Relaxed structures: P6/mmm LaZn5(0001) on Fm-3m Cu(100)

4 cells of LaZn5(0001) on 15 of Cu(100), with [2-1-10] along [03-5]; the film is strained by −1.0% and −4.8% in the plane and +2.6% along its normal. The learned potential PET-MAD placed the film on the substrate, for up to three pairs of terminations. DFT then relaxed up to 6 Å on each side of the interface, with the rest of the substrate held and the rest of the film rigid, and the same atoms of each slab alone.

The interface (105 Cu, 12 La and 60 Zn atoms), relaxed in r2SCAN+rVV10:
177
Lattice="2.5239 10.0957 0 -10.0957 -2.5239 0 0 0 38.4" pbc="T T F"
Cu -7.572 -0.001 7.62
Cu -5.048 -0.001 7.62
Cu -2.524 -0.001 7.62
Cu -7.572 2.523 7.62
Cu -5.048 2.523 7.62
Cu -2.524 2.523 7.62
Cu 0 2.523 7.62
Cu -7.572 5.047 7.62
Cu -5.048 5.047 7.62
Cu -2.524 5.047 7.62
Cu 0 5.047 7.62
Cu -5.048 7.57 7.62
Cu -2.524 7.57 7.62
Cu 0 7.571 7.62
Cu 2.524 10.094 7.62
Cu -8.834 -1.263 9.338
Cu -6.311 -1.263 9.338
Cu -8.834 1.261 9.338
Cu -6.31 1.261 9.338
Cu -3.787 1.261 9.338
Cu -1.263 1.261 9.338
Cu -6.311 3.784 9.338
Cu -3.787 3.784 9.338
Cu -1.263 3.784 9.338
Cu -6.311 6.308 9.338
Cu -3.787 6.308 9.338
Cu -1.263 6.308 9.338
Cu 1.261 6.308 9.338
Cu -1.263 8.832 9.338
Cu 1.261 8.832 9.338
Cu -7.571 0.001 11.116
Cu -5.047 0.001 11.116
Cu -2.523 0.001 11.116
Cu 0.001 0.001 11.116
Cu -7.571 2.525 11.116
Cu -5.047 2.525 11.116
Cu -2.523 2.525 11.116
Cu 0.001 2.525 11.116
Cu -7.571 5.049 11.116
Cu -5.047 5.049 11.116
Cu -2.523 5.049 11.116
Cu 0.001 5.049 11.116
Cu -5.047 7.573 11.116
Cu -2.523 7.573 11.116
Cu 0.001 7.573 11.116
Cu -8.834 -1.262 12.87
Cu -6.31 -1.262 12.87
Cu -8.834 1.262 12.87
Cu -6.31 1.262 12.87
Cu -3.786 1.262 12.87
Cu -1.262 1.262 12.87
Cu -6.31 3.786 12.87
Cu -3.786 3.786 12.87
Cu -1.262 3.786 12.87
Cu -6.31 6.31 12.87
Cu -3.786 6.31 12.87
Cu -1.262 6.31 12.87
Cu 1.262 6.31 12.87
Cu -1.262 8.834 12.87
Cu 1.262 8.834 12.87
Cu -5.069 2.51 14.641
Cu -2.539 2.54 14.646
Cu -5.044 5.044 14.648
Cu -2.507 5.068 14.644
Cu -7.561 7.562 14.64
Cu -7.599 -0.029 14.69
Cu -5.066 -0.002 14.664
Cu -2.534 0.006 14.664
Cu -7.585 2.497 14.667
Cu -0.006 2.534 14.668
Cu -7.561 5.034 14.675
Cu 0.002 5.066 14.666
Cu -5.034 7.561 14.674
Cu -2.495 7.583 14.667
Cu 0.031 7.597 14.688
Cu -3.852 1.309 16.444
Cu -1.301 1.297 16.382
Cu -6.29 3.722 16.431
Cu -3.801 3.802 16.408
Cu -3.723 6.291 16.43
Cu -8.903 -1.363 16.485
Cu -6.29 -1.296 16.475
Cu -8.893 1.246 16.481
Cu -6.373 1.198 16.472
Cu -1.304 3.849 16.452
Cu -6.259 6.257 16.463
Cu 1.296 6.292 16.483
Cu -1.189 6.372 16.477
Cu -1.242 8.893 16.475
Cu 1.36 8.905 16.483
Cu -2.509 0.211 18.145
Cu -0.197 2.481 18.143
Cu -7.701 -0.155 18.204
Cu -5.168 2.457 18.21
Cu -7.407 4.961 18.186
Cu -2.457 5.172 18.208
Cu -4.965 7.412 18.187
Cu 0.163 7.724 18.216
Cu -7.658 2.415 18.334
Cu -2.734 2.743 18.347
Cu -4.87 4.872 18.349
Cu -2.413 7.653 18.316
Cu -5.099 -0.043 18.364
Cu 0.041 5.103 18.379
Cu -7.571 7.533 18.651
Zn -6.717 0.902 20.131
Zn -1.53 1.571 20.107
Zn -6.312 3.476 20.138
Zn -6.051 6.062 20.12
Zn -3.468 6.325 20.135
Zn -0.901 6.759 20.136
Zn -9.26 0.534 20.165
Zn -4.199 1.412 20.164
Zn -1.428 4.229 20.179
Zn -0.352 9.315 20.226
Zn -7.771 -1.613 20.28
Zn 1.644 7.707 20.296
La -5.208 -1.146 22.32
Zn -8.079 -0.193 22.333
Zn -2.962 0.909 22.297
Zn -5.99 1.823 22.31
Zn -0.88 2.974 22.285
La -3.825 3.841 22.297
Zn -6.731 4.764 22.299
Zn -1.806 6.009 22.312
Zn -4.757 6.754 22.293
La 1.167 5.223 22.365
Zn 0.21 8.075 22.356
La -0.07 0.07 22.463
Zn -7.658 -1.784 24.441
Zn -4.496 1.366 24.43
Zn -1.978 1.995 24.435
Zn -6.391 3.269 24.45
Zn -1.354 4.51 24.43
Zn -3.257 6.411 24.444
Zn 1.802 7.677 24.448
Zn -2.623 -0.532 24.465
Zn -7.019 0.745 24.451
Zn 0.547 2.632 24.46
Zn -5.765 5.78 24.455
Zn -0.737 7.034 24.459
La -5.135 -1.158 26.578
Zn -8.063 -0.3 26.582
La -0.087 0.104 26.578
Zn -3.016 0.962 26.582
Zn -5.996 1.768 26.582
Zn -0.948 3.03 26.582
La -3.873 3.89 26.578
Zn -6.801 4.747 26.582
La 1.174 5.152 26.578
Zn -1.754 6.01 26.582
Zn -4.734 6.815 26.582
Zn 0.314 8.077 26.582
Zn -7.661 -1.788 28.739
Zn -2.613 -0.526 28.739
Zn -7.031 0.737 28.715
Zn -4.507 1.363 28.737
Zn -1.983 1.999 28.715
Zn 0.541 2.625 28.737
Zn -6.399 3.26 28.739
Zn -1.351 4.522 28.739
Zn -5.769 5.785 28.715
Zn -3.245 6.411 28.737
Zn -0.721 7.047 28.715
Zn 1.803 7.673 28.737
La -5.136 -1.158 30.892
Zn -8.047 -0.279 30.87
La -0.088 0.104 30.892
Zn -2.999 0.983 30.87
Zn -6.01 1.748 30.868
Zn -0.962 3.01 30.868
La -3.874 3.89 30.892
Zn -6.785 4.769 30.87
La 1.174 5.152 30.892
Zn -1.737 6.031 30.87
Zn -4.748 6.796 30.868
Zn 0.3 8.058 30.868

The strained slab of P6/mmm LaZn5(0001) alone (12 La and 60 Zn atoms), relaxed in r2SCAN+rVV10:
72
Lattice="2.5239 10.0957 0 -10.0957 -2.5239 0 0 0 24" pbc="T T F"
Zn -7.018 0.728 6.529
Zn -1.972 1.991 6.529
Zn -5.758 5.778 6.529
Zn -0.709 7.039 6.529
Zn -7.648 -1.795 6.597
Zn -2.599 -0.534 6.598
Zn -4.495 1.361 6.597
Zn 0.553 2.621 6.596
Zn -6.391 3.252 6.597
Zn -1.342 4.514 6.596
Zn -3.232 6.408 6.596
Zn 1.815 7.666 6.596
La -5.122 -1.165 8.798
Zn -8.045 -0.303 8.848
La -0.075 0.098 8.798
Zn -2.998 0.961 8.847
Zn -5.987 1.758 8.848
Zn -0.941 3.02 8.847
La -3.863 3.884 8.798
Zn -6.787 4.746 8.848
La 1.185 5.143 8.798
Zn -1.737 6.007 8.848
Zn -4.724 6.807 8.848
Zn 0.326 8.067 8.848
Zn -7.646 -1.796 10.972
Zn -2.598 -0.534 10.971
Zn -7.016 0.728 10.97
Zn -4.492 1.359 10.971
Zn -1.969 1.99 10.97
Zn 0.555 2.621 10.97
Zn -6.384 3.252 10.972
Zn -1.336 4.514 10.972
Zn -5.755 5.776 10.97
Zn -3.23 6.406 10.972
Zn -0.707 7.039 10.97
Zn 1.817 7.668 10.972
La -5.122 -1.164 13.099
Zn -8.05 -0.306 13.103
La -0.074 0.098 13.099
Zn -3.002 0.955 13.103
Zn -5.983 1.761 13.103
Zn -0.935 3.023 13.103
La -3.86 3.883 13.099
Zn -6.788 4.741 13.103
La 1.188 5.145 13.099
Zn -1.74 6.003 13.103
Zn -4.721 6.809 13.103
Zn 0.327 8.071 13.103
Zn -7.018 0.731 15.236
Zn -1.97 1.993 15.236
Zn -5.756 5.779 15.236
Zn -0.708 7.041 15.236
Zn -7.647 -1.794 15.26
Zn -2.599 -0.532 15.26
Zn -4.493 1.357 15.258
Zn 0.554 2.619 15.258
Zn -6.385 3.254 15.26
Zn -1.337 4.516 15.26
Zn -3.231 6.405 15.258
Zn 1.816 7.667 15.258
La -5.123 -1.164 17.413
Zn -8.034 -0.285 17.391
La -0.075 0.098 17.413
Zn -2.986 0.977 17.391
Zn -5.996 1.742 17.389
Zn -0.948 3.004 17.389
La -3.861 3.884 17.413
Zn -6.772 4.763 17.391
La 1.187 5.146 17.413
Zn -1.724 6.024 17.391
Zn -4.734 6.79 17.389
Zn 0.314 8.052 17.389

The interface (105 Cu, 12 La and 60 Zn atoms), relaxed in r2SCAN+rVV10:
177
Lattice="2.5239 10.0957 0 -10.0957 -2.5239 0 0 0 38.4" pbc="T T F"
Cu -7.572 -0.001 7.439
Cu -5.048 -0.001 7.439
Cu -2.524 -0.001 7.439
Cu -7.572 2.523 7.439
Cu -5.048 2.523 7.439
Cu -2.524 2.523 7.439
Cu 0 2.523 7.439
Cu -7.572 5.047 7.439
Cu -5.048 5.047 7.439
Cu -2.524 5.047 7.439
Cu 0 5.047 7.439
Cu -5.048 7.57 7.439
Cu -2.524 7.57 7.439
Cu 0 7.571 7.439
Cu 2.524 10.094 7.439
Cu -8.834 -1.263 9.157
Cu -6.311 -1.263 9.157
Cu -8.834 1.261 9.157
Cu -6.31 1.261 9.157
Cu -3.787 1.261 9.157
Cu -1.263 1.261 9.157
Cu -6.311 3.784 9.157
Cu -3.787 3.784 9.157
Cu -1.263 3.784 9.157
Cu -6.311 6.308 9.157
Cu -3.787 6.308 9.157
Cu -1.263 6.308 9.157
Cu 1.261 6.308 9.157
Cu -1.263 8.832 9.157
Cu 1.261 8.832 9.157
Cu -7.571 0.001 10.935
Cu -5.047 0.001 10.935
Cu -2.523 0.001 10.935
Cu 0.001 0.001 10.935
Cu -7.571 2.525 10.935
Cu -5.047 2.525 10.935
Cu -2.523 2.525 10.935
Cu 0.001 2.525 10.935
Cu -7.571 5.049 10.935
Cu -5.047 5.049 10.935
Cu -2.523 5.049 10.935
Cu 0.001 5.049 10.935
Cu -5.047 7.573 10.935
Cu -2.523 7.573 10.935
Cu 0.001 7.573 10.935
Cu -8.834 -1.262 12.689
Cu -6.31 -1.262 12.689
Cu -8.834 1.262 12.689
Cu -6.31 1.262 12.689
Cu -3.786 1.262 12.689
Cu -1.262 1.262 12.689
Cu -6.31 3.786 12.689
Cu -3.786 3.786 12.689
Cu -1.262 3.786 12.689
Cu -6.31 6.31 12.689
Cu -3.786 6.31 12.689
Cu -1.262 6.31 12.689
Cu 1.262 6.31 12.689
Cu -1.262 8.834 12.689
Cu 1.262 8.834 12.689
Cu -7.575 0.003 14.457
Cu -5.063 -0.019 14.477
Cu -2.52 -0.026 14.486
Cu -0.002 0.022 14.484
Cu -7.563 2.548 14.473
Cu -5.069 2.526 14.483
Cu -2.553 2.491 14.479
Cu -0.024 2.515 14.473
Cu -5.022 5.044 14.485
Cu -2.532 5.021 14.475
Cu 0.003 5.046 14.456
Cu -7.539 5.078 14.479
Cu -5.029 7.587 14.477
Cu -2.519 7.568 14.456
Cu 0.027 7.58 14.475
Cu -3.85 1.193 16.228
Cu -8.843 1.272 16.22
Cu -1.322 3.72 16.214
Cu -1.248 6.297 16.206
Cu -6.24 6.374 16.228
Cu 1.328 6.37 16.214
Cu -6.305 -1.266 16.298
Cu -8.828 -1.184 16.255
Cu -1.305 1.232 16.319
Cu -6.388 1.257 16.255
Cu -3.811 3.736 16.322
Cu -6.279 3.83 16.319
Cu -3.702 6.312 16.264
Cu -1.263 8.751 16.264
Cu 1.313 8.859 16.323
Cu -0.003 5.052 17.753
Cu -9.957 -2.366 18.037
Cu -2.652 -0.162 18.041
Cu -5.14 -0.092 18.038
Cu -5.205 2.387 18.037
Cu -4.885 5.176 18.041
Cu -4.954 7.664 18.038
Cu -7.736 0.164 18.135
Cu -2.739 2.302 18.104
Cu -7.348 5.263 18.105
Cu -2.33 7.38 18.146
Cu -0.265 2.628 18.158
Cu -7.675 2.789 18.157
Cu -2.413 4.766 18.157
Cu 0.284 7.462 18.158
Zn -4.071 0.905 20.029
Zn -5.952 6.595 20.03
Zn -9.13 -0.542 20.149
Zn -7.03 1.558 20.149
Zn -2.925 5.931 20.203
Zn -0.883 7.972 20.204
Zn -2.02 2.924 20.276
Zn -7.972 4.544 20.276
La 0.063 4.984 20.483
La -6.263 -1.308 20.574
La -1.23 -0.058 20.555
La -4.99 3.754 20.555
Zn -8.791 -1.953 22.421
Zn -3.737 -0.67 22.431
Zn -8.147 0.575 22.408
Zn -5.619 1.219 22.421
Zn -3.106 1.843 22.411
Zn -6.891 5.63 22.411
Zn -4.378 6.261 22.431
Zn -1.844 6.892 22.433
Zn -0.568 2.475 22.453
Zn -7.523 3.092 22.453
Zn -2.462 4.376 22.459
Zn 0.671 7.509 22.459
La -1.213 -0.052 24.549
La -4.996 3.737 24.549
La 0.055 4.993 24.542
La -6.26 -1.312 24.558
Zn -9.177 -0.453 24.579
Zn -4.135 0.815 24.567
Zn -7.119 1.605 24.579
Zn -2.077 2.867 24.589
Zn -7.915 4.6 24.59
Zn -2.869 5.865 24.585
Zn -5.864 6.659 24.567
Zn -0.817 7.917 24.585
Zn -8.779 -1.944 26.717
Zn -3.731 -0.682 26.717
Zn -8.15 0.577 26.703
Zn -5.628 1.213 26.715
Zn -3.102 1.839 26.703
Zn -0.58 2.475 26.715
Zn -7.517 3.104 26.717
Zn -2.469 4.366 26.717
Zn -6.888 5.625 26.703
Zn -4.366 6.261 26.715
Zn -1.84 6.887 26.703
Zn 0.682 7.523 26.715
Zn -9.18 -0.444 28.826
Zn -4.132 0.818 28.826
Zn -7.129 1.603 28.825
Zn -2.081 2.865 28.825
Zn -7.918 4.604 28.826
Zn -2.87 5.866 28.826
Zn -5.867 6.651 28.825
Zn -0.819 7.913 28.825
La -6.26 -1.313 28.858
La -1.212 -0.051 28.858
La -4.998 3.735 28.858
La 0.05 4.997 28.858
Zn -8.778 -1.944 31.053
Zn -3.73 -0.682 31.053
Zn -8.152 0.578 31.084
Zn -5.628 1.214 31.053
Zn -3.104 1.84 31.084
Zn -0.581 2.476 31.053
Zn -7.516 3.104 31.053
Zn -2.468 4.366 31.053
Zn -6.89 5.626 31.084
Zn -4.367 6.262 31.053
Zn -1.842 6.888 31.084
Zn 0.681 7.524 31.053

The strained slab of P6/mmm LaZn5(0001) alone (12 La and 60 Zn atoms), relaxed in r2SCAN+rVV10:
72
Lattice="2.5239 10.0957 0 -10.0957 -2.5239 0 0 0 24" pbc="T T F"
La -6.249 -1.321 6.629
Zn -9.166 -0.452 6.604
La -1.201 -0.059 6.629
Zn -4.119 0.81 6.604
Zn -7.118 1.595 6.604
Zn -2.07 2.857 6.604
La -4.987 3.726 6.629
Zn -7.904 4.596 6.604
La 0.06 4.988 6.629
Zn -2.857 5.858 6.604
Zn -5.856 6.643 6.604
Zn -0.808 7.905 6.604
Zn -8.773 -1.952 8.769
Zn -3.725 -0.69 8.769
Zn -8.142 0.572 8.77
Zn -5.618 1.203 8.77
Zn -3.094 1.834 8.77
Zn -0.57 2.465 8.77
Zn -7.511 3.096 8.769
Zn -2.463 4.358 8.769
Zn -6.88 5.62 8.77
Zn -4.356 6.25 8.77
Zn -1.833 6.882 8.77
Zn 0.692 7.513 8.77
La -6.249 -1.321 10.892
Zn -9.168 -0.455 10.903
La -1.201 -0.059 10.892
Zn -4.121 0.807 10.903
Zn -7.116 1.598 10.903
Zn -2.068 2.86 10.903
La -4.987 3.726 10.892
Zn -7.906 4.593 10.903
La 0.061 4.988 10.892
Zn -2.859 5.855 10.903
Zn -5.854 6.646 10.903
Zn -0.806 7.908 10.903
Zn -8.77 -1.952 13.044
Zn -3.722 -0.69 13.044
Zn -8.141 0.569 13.031
Zn -5.619 1.205 13.042
Zn -3.093 1.831 13.031
Zn -0.571 2.467 13.042
Zn -7.508 3.096 13.044
Zn -2.46 4.358 13.044
Zn -6.879 5.617 13.031
Zn -4.357 6.253 13.042
Zn -1.831 6.879 13.031
Zn 0.691 7.515 13.042
La -6.251 -1.321 15.186
Zn -9.17 -0.452 15.153
La -1.203 -0.059 15.186
Zn -4.123 0.81 15.153
Zn -7.12 1.595 15.153
Zn -2.072 2.857 15.153
La -4.989 3.727 15.186
Zn -7.909 4.596 15.153
La 0.059 4.989 15.186
Zn -2.861 5.858 15.153
Zn -5.858 6.643 15.153
Zn -0.81 7.905 15.153
Zn -8.769 -1.952 17.38
Zn -3.721 -0.69 17.38
Zn -8.143 0.57 17.412
Zn -5.619 1.206 17.38
Zn -3.095 1.832 17.412
Zn -0.571 2.468 17.38
Zn -7.507 3.096 17.38
Zn -2.459 4.358 17.38
Zn -6.881 5.618 17.412
Zn -4.357 6.254 17.38
Zn -1.833 6.88 17.412
Zn 0.691 7.516 17.38
